Relaxed crystal structures

Fe2SbO6 (C2/m), relaxed in r2SCAN:
{"group": "C2/m", "cell": {"a": 14.56, "b": 2.99, "c": 4.773, "beta": 95.32}, "sites": [["Sb", "2a", 0, 0, 0], ["Fe", "4i", 0.6612, 0, 0.5279], ["O", "4i", 0.5636, 0, 0.8224], ["O", "4i", 0.0966, 0, 0.3191], ["O", "4i", 0.2229, 0, 0.6953]]}

FeSbO4 (P2/c), relaxed in r2SCAN:
{"group": "P2/c", "cell": {"a": 5.505, "b": 5.504, "c": 5.624, "beta": 119.56}, "sites": [["Fe", "2f", 0.5, 0.6076, 0.25], ["Sb", "2e", 0, 0.1312, 0.25], ["O", "4g", 0.2041, 0.1236, 0.6628], ["O", "4g", 0.2926, 0.3729, 0.3394]]}

FeSbO4 (P2/c), relaxed in r2SCAN:
{"group": "P2/c", "cell": {"a": 4.605, "b": 5.601, "c": 5.074, "beta": 91.16}, "sites": [["Fe", "2f", 0.5, 0.655, 0.25], ["Sb", "2e", 0, 0.1654, 0.25], ["O", "4g", 0.2277, 0.1101, 0.9234], ["O", "4g", 0.2695, 0.3873, 0.4185]]}

Fe3O4 (Pmma), relaxed in r2SCAN:
{"group": "Pmma", "cell": {"a": 5.893, "b": 3.017, "c": 8.378}, "sites": [["Fe", "2b", 0, 0.5, 0], ["Fe", "2e", 0.25, 0, 0.2709], ["Fe", "2f", 0.25, 0.5, 0.6326], ["O", "2e", 0.25, 0, 0.0221], ["O", "2e", 0.25, 0, 0.4973], ["O", "4j", 0.0094, 0.5, 0.2418]]}

FeSbO4 (Cm), relaxed in r2SCAN:
{"group": "Cm", "cell": {"a": 9.032, "b": 6.534, "c": 7.303, "beta": 112.18}, "sites": [["Fe", "2a", 0.8333, 0, 0.8333], ["Fe", "2a", 0.1564, 0, 0.1635], ["Fe", "2a", 0.8309, 0, 0.318], ["Sb", "2a", 0.4881, 0, 0.4795], ["Sb", "2a", 0.4966, 0, -0.0084], ["Sb", "2a", 0.1473, 0, 0.6536], ["O", "2a", 0.9236, 0, 0.6217], ["O", "2a", 0.2613, 0, 0.9448], ["O", "2a", 0.5927, 0, 0.2859], ["O", "2a", 0.7224, 0, 0.0246], ["O", "2a", 0.0605, 0, 0.3638], ["O", "2a", 0.3854, 0, 0.6871], ["O", "4b", -0.0065, 0.1998, -0.0098], ["O", "4b", 0.6521, 0.1934, 0.6528], ["O", "4b", 0.3269, 0.1958, 0.3214]]}

Fe7O10 (C2/m), relaxed in r2SCAN:
{"group": "C2/m", "cell": {"a": 15.388, "b": 2.973, "c": 8.412, "beta": 105.87}, "sites": [["Fe", "2c", 0, 0, 0.5], ["Fe", "4i", 0.395, 0, 0.1672], ["Fe", "4i", 0.801, 0, 0.3894], ["Fe", "4i", 0.1018, 0, 0.1914], ["O", "4i", 0.6005, 0, 0.0533], ["O", "4i", 0.8165, 0, 0.1755], ["O", "4i", 0.9946, 0, 0.2533], ["O", "4i", 0.2071, 0, 0.3656], ["O", "4i", 0.4034, 0, 0.4461]]}

Fe3O4 (Cmmm), relaxed in r2SCAN:
{"group": "Cmmm", "cell": {"a": 5.857, "b": 16.336, "c": 3.093}, "sites": [["Fe", "4h", 0.2824, 0, 0.5], ["Fe", "4i", 0, 0.1284, 0], ["Fe", "4j", 0, 0.313, 0.5], ["O", "2a", 0, 0, 0], ["O", "2b", 0.5, 0, 0], ["O", "4i", 0, 0.2508, 0], ["O", "8q", 0.2329, 0.1207, 0.5]]}
